Relaxed surfaces of MoWB8 (P-6m2)

Miller indices refer to the conventional cell with roughly a = 2.9 Å, c = 11.0 Å. A slab's termination, or an adsorbate's site, needn't be the most stable one. Unless it was free, the lattice is the bulk crystal's, which may come from another functional.

A (10-10) slab (40 B, 5 Mo and 5 W atoms), relaxed in r2SCAN with the first 20 atoms held:
50
Lattice="2.949 0 0 0 10.9468 0 0 0 25.8068" pbc="T T F"
B 1.474 1.513 10.775
B 1.474 3.23 10.775
W 1.474 5.473 10.775
B 1.474 7.716 10.775
B 1.474 9.434 10.775
Mo 1.474 0 12.478
B 1.474 2.234 12.478
B 1.474 3.951 12.478
B 1.474 6.995 12.478
B 1.474 8.713 12.478
B 0 1.513 13.329
B 0 3.23 13.329
W 0 5.473 13.329
B 0 7.716 13.329
B 0 9.434 13.329
Mo 0 0 15.032
B 0 2.234 15.032
B 0 3.951 15.032
B 0 6.995 15.032
B 0 8.713 15.032
Mo 1.474 0 7.459
B 1.474 2.253 7.458
B 1.474 3.897 7.478
B 1.474 7.049 7.478
B 1.474 8.694 7.458
B 0 1.5 8.177
B 0 3.214 8.224
W 0 5.473 8.197
B 0 7.733 8.224
B 0 9.447 8.177
Mo 0 0 9.901
B 0 2.247 9.937
B 0 3.955 9.922
B 0 6.991 9.922
B 0 8.7 9.937
B 1.474 1.51 15.889
B 1.474 3.215 15.865
W 1.474 5.473 15.899
B 1.474 7.731 15.865
B 1.474 9.437 15.889
Mo 1.474 0 17.617
B 1.474 2.259 17.586
B 1.474 3.965 17.631
B 1.474 6.981 17.631
B 1.474 8.687 17.586
B 0 1.574 18.324
W 0 5.473 18.326
B 0 9.373 18.324
B 0 3.22 18.358
B 0 7.727 18.358

A (10-11) slab (40 B, 5 Mo and 5 W atoms), relaxed in r2SCAN with the first 20 atoms held:
50
Lattice="2.949 0 0 1.4745 11.2407 0 0 0 27.4504" pbc="T T F"
Mo 2.949 9.887 11.446
B 1.474 6.548 11.541
B 1.474 8.22 11.932
B 1.474 0.822 11.954
B 1.474 2.494 12.344
B 1.474 11.167 12.619
B 2.949 1.599 13.009
B 1.474 5.459 13.036
B 1.474 7.131 13.426
W 2.949 3.783 13.519
Mo 1.474 9.307 13.933
B 2.949 5.967 14.029
B 2.949 0.241 14.441
B 2.949 7.64 14.419
B 2.949 1.914 14.831
B 2.949 10.586 15.106
B 1.474 1.018 15.496
B 2.949 4.878 15.523
B 2.949 6.551 15.913
W 1.474 3.203 16.006
B 1.475 3.34 7.875
B 2.949 2.627 8.136
B 1.475 6.62 8.166
B 1.475 8.239 8.523
W 2.949 4.903 8.569
B 2.949 7.106 9.039
Mo 1.475 10.392 9.024
B 2.949 8.798 9.422
B 2.949 1.389 9.458
B 2.949 3.037 9.891
B 1.474 0.508 10.065
B 2.949 6.029 10.547
B 1.475 2.141 10.579
W 1.475 4.36 11.042
B 2.949 7.688 10.953
Mo 2.949 8.729 16.421
B 1.475 5.412 16.498
B 1.474 7.068 16.915
B 2.949 10.948 16.872
B 1.475 1.331 17.394
B 1.474 10.044 17.558
B 2.949 0.454 18
B 1.475 4.305 18.027
W 2.949 2.707 18.406
B 1.474 5.986 18.426
B 2.949 4.846 18.939
Mo 1.474 8.188 18.896
B 2.949 6.47 19.284
B 1.475 10.463 19.31
B 2.949 9.755 19.54

A (20-21) slab (72 B, 9 Mo and 9 W atoms), relaxed in r2SCAN with the first 36 atoms held:
90
Lattice="2.949 0 0 1.4745 22.042 0 0 0 26.718" pbc="T T F"
B 1.474 7.171 11.188
B 2.949 14.403 11.175
B 1.474 8.877 11.387
B 2.949 17.427 11.528
B 1.474 11.882 11.738
B 2.949 19.133 11.727
B 1.474 13.589 11.937
Mo 2.949 21.352 11.986
B 1.474 1.528 12.244
W 1.474 15.816 12.197
B 1.474 3.234 12.443
B 1.474 18.044 12.457
B 1.474 19.75 12.656
B 1.474 6.258 12.796
B 2.949 0.714 13.006
B 1.474 7.964 12.995
B 2.949 2.42 13.205
Mo 1.474 10.183 13.254
W 2.949 4.647 13.465
B 1.474 12.402 13.513
B 2.949 6.875 13.725
B 1.474 14.107 13.712
B 2.949 8.581 13.924
B 1.474 17.131 14.064
B 2.949 11.587 14.275
B 1.474 18.837 14.263
B 2.949 13.293 14.474
Mo 1.474 21.056 14.522
W 2.949 15.52 14.734
B 2.949 1.233 14.781
B 2.949 2.938 14.98
B 2.949 17.748 14.993
B 2.949 19.454 15.192
B 2.949 5.962 15.333
B 1.474 0.418 15.543
B 2.949 7.668 15.532
B 1.474 6.867 7.814
B 1.475 3.575 7.912
B 1.474 8.513 8
B 2.95 2.897 8.248
Mo 1.474 10.744 8.269
W 2.95 5.21 8.418
B 1.474 12.99 8.529
B 2.949 7.449 8.63
B 1.475 14.627 8.74
B 2.949 9.173 8.817
B 1.474 17.761 9.116
B 2.949 12.163 9.151
B 1.475 19.402 9.27
B 2.949 13.861 9.401
Mo 1.475 21.607 9.514
W 2.949 16.107 9.641
B 2.949 1.823 9.705
B 2.949 3.504 9.944
B 2.949 18.352 9.925
B 2.949 20.066 10.081
B 2.949 6.548 10.254
B 1.475 1.009 10.408
B 2.948 8.243 10.467
B 1.474 2.691 10.73
Mo 2.949 10.475 10.696
W 1.474 4.947 10.94
B 2.949 12.705 10.988
B 1.474 2.114 15.726
Mo 2.949 9.883 15.789
W 1.475 4.355 16.017
B 2.949 12.137 15.987
B 1.475 6.598 16.25
B 2.949 13.809 16.319
B 1.475 8.288 16.473
B 2.949 16.819 16.636
B 1.475 11.315 16.772
B 2.949 18.524 16.801
B 1.474 13.002 17.02
Mo 2.949 20.766 17.083
W 1.474 15.273 17.182
B 1.474 0.969 17.32
B 1.474 17.469 17.459
B 1.475 2.66 17.566
B 1.475 19.117 17.596
B 1.475 5.664 17.9
B 2.949 0.203 17.973
B 1.474 7.381 18.095
B 2.949 1.84 18.2
Mo 1.474 9.62 18.312
W 2.949 4.086 18.429
B 1.474 11.931 18.463
B 2.949 6.313 18.727
B 2.948 11.254 18.768
B 2.949 7.959 18.903

A (10-12) slab (80 B, 10 Mo and 10 W atoms), relaxed in r2SCAN with the first 38 atoms held:
100
Lattice="5.8979 0 0 0 12.0798 0 0 0 26.353" pbc="T T F"
B 1.474 3.82 11.272
B 4.423 3.82 11.272
W 0 2.08 11.4
W 2.949 2.08 11.4
B 0 10.505 11.574
B 2.949 10.505 11.574
B 1.474 5.376 11.999
B 4.423 5.376 11.999
B 1.474 9.491 12.04
B 4.423 9.491 12.04
B 0 4.113 12.349
B 2.949 4.113 12.349
B 0 12.061 12.3
B 2.949 12.061 12.3
B 1.474 11.048 12.766
B 4.423 11.048 12.766
Mo 1.474 7.4 12.943
Mo 4.423 7.4 12.943
B 0 5.67 13.075
B 2.949 5.67 13.075
B 0 2.74 13.587
B 2.949 2.74 13.587
W 1.474 1.001 13.715
W 4.423 1.001 13.715
B 1.474 9.425 13.888
B 4.423 9.425 13.888
B 0 4.296 14.313
B 2.949 4.296 14.313
B 0 8.411 14.354
B 2.949 8.411 14.354
B 1.474 10.981 14.614
B 4.423 10.981 14.614
B 1.474 3.033 14.663
B 4.423 3.033 14.663
B 0 9.968 15.081
B 2.949 9.968 15.081
Mo 0 6.32 15.258
Mo 2.949 6.32 15.258
B 1.474 7.211 7.689
B 4.423 7.211 7.689
B 0 6.251 7.874
B 2.949 6.251 7.874
B 0 1.713 8.139
B 2.949 1.713 8.139
B 1.474 0.98 8.214
B 4.423 0.98 8.214
B 0 7.887 8.174
B 2.949 7.887 8.174
Mo 1.474 9.535 8.396
Mo 4.423 9.535 8.396
B 0 4.868 8.856
B 2.949 4.868 8.856
W 1.474 3.103 9.13
W 4.423 3.103 9.13
B 1.474 11.585 9.239
B 4.423 11.585 9.239
B 0 6.353 9.717
B 2.949 6.353 9.717
B 0 10.604 9.676
B 2.949 10.604 9.676
B 1.474 1.013 10.008
B 4.423 1.013 10.008
B 1.474 5.148 10.01
B 4.423 5.148 10.01
B 0 0.014 10.505
B 2.949 0.014 10.505
Mo 0 8.513 10.585
Mo 2.949 8.513 10.585
B 1.474 6.721 10.729
B 4.423 6.721 10.729
B 1.474 4.581 15.425
B 4.423 4.581 15.425
B 1.474 1.692 15.897
B 4.423 1.692 15.897
W 0 12.008 16.047
W 2.949 12.008 16.047
B 0 8.409 16.161
B 2.949 8.409 16.161
B 1.474 7.398 16.655
B 4.423 7.398 16.655
B 1.474 3.185 16.761
B 4.423 3.185 16.761
B 0 1.979 17.045
B 2.949 1.979 17.045
B 0 9.909 16.998
B 2.949 9.909 16.998
B 1.474 8.928 17.431
B 4.423 8.928 17.431
Mo 1.474 5.293 17.569
Mo 4.423 5.293 17.569
B 0 3.569 17.659
B 2.949 3.569 17.659
B 0 0.622 18.182
B 2.949 0.622 18.182
W 1.474 11.027 18.264
W 4.423 11.027 18.264
B 0 6.714 18.543
B 2.949 6.714 18.543
B 1.474 7.44 18.45
B 4.423 7.44 18.45

A (20-23) slab (72 B, 9 Mo and 9 W atoms), relaxed in r2SCAN with the first 36 atoms held:
90
Lattice="2.949 0 0 1.4745 23.1954 0 0 0 26.9966" pbc="T T F"
B 2.949 7.099 11.353
B 1.474 0.14 11.624
B 2.949 12.819 11.551
B 1.474 5.877 11.828
B 1.474 16.654 11.991
Mo 2.949 9.208 12.091
B 1.474 1.761 12.191
B 1.474 22.374 12.189
W 2.949 14.936 12.292
B 1.474 7.499 12.395
B 1.474 18.275 12.559
B 2.949 0.8 12.756
B 2.949 11.316 12.829
B 2.949 17.053 13.033
B 1.474 4.634 13.196
Mo 1.474 20.384 13.296
B 1.474 10.354 13.394
B 2.949 12.937 13.396
W 2.949 2.917 13.497
B 2.949 18.674 13.6
B 1.474 6.255 13.764
B 1.474 11.976 13.962
B 1.474 22.492 14.034
B 2.949 5.034 14.238
B 2.949 15.81 14.402
Mo 1.474 8.364 14.502
B 2.949 0.918 14.602
B 2.949 21.53 14.6
W 1.474 14.093 14.703
B 2.949 6.655 14.806
B 2.949 17.431 14.969
B 1.474 10.473 15.24
B 2.949 23.151 15.167
B 1.474 16.21 15.443
B 2.949 3.791 15.607
Mo 2.949 19.54 15.707
B 1.474 3.075 7.858
B 2.949 2.353 8.049
B 1.474 6.325 8.481
W 2.949 4.561 8.701
B 1.474 7.892 9.005
B 2.949 14.276 9.03
B 1.474 13.547 9.201
B 2.949 0.976 9.275
B 2.949 6.716 9.398
Mo 1.474 9.983 9.734
B 2.949 17.503 9.66
B 1.474 0.024 9.791
B 2.949 2.603 9.794
W 1.474 15.765 9.904
B 2.949 8.359 9.958
B 2.949 19.049 10.224
B 1.474 1.585 10.377
B 1.474 12.164 10.39
B 1.474 17.892 10.603
B 2.949 5.482 10.788
B 2.949 11.223 10.913
Mo 2.949 21.222 10.886
B 1.474 13.76 10.988
W 1.474 3.763 11.096
B 1.474 19.543 11.138
B 2.949 9.547 15.793
W 1.474 2.063 15.937
B 1.474 12.067 15.884
B 1.474 17.828 16.021
B 2.949 5.418 16.184
B 2.949 11.129 16.417
B 2.949 21.691 16.397
B 1.474 4.22 16.626
B 1.474 14.956 16.836
Mo 2.949 7.567 16.949
W 2.949 13.32 17.03
B 1.474 20.719 16.983
B 1.474 0.051 17.092
B 1.474 5.814 17.243
B 1.474 16.587 17.408
B 2.949 9.761 17.583
B 1.474 22.308 17.602
B 2.949 15.401 17.797
B 1.474 8.963 17.854
B 1.474 2.951 18.067
Mo 1.474 18.724 18.11
W 2.949 1.305 18.241
B 2.949 16.974 18.317
B 1.474 4.564 18.6
B 1.474 20.941 18.766
B 2.949 20.211 18.916
B 2.949 3.38 19.004
Mo 1.474 6.584 19.257
B 2.949 4.978 19.532
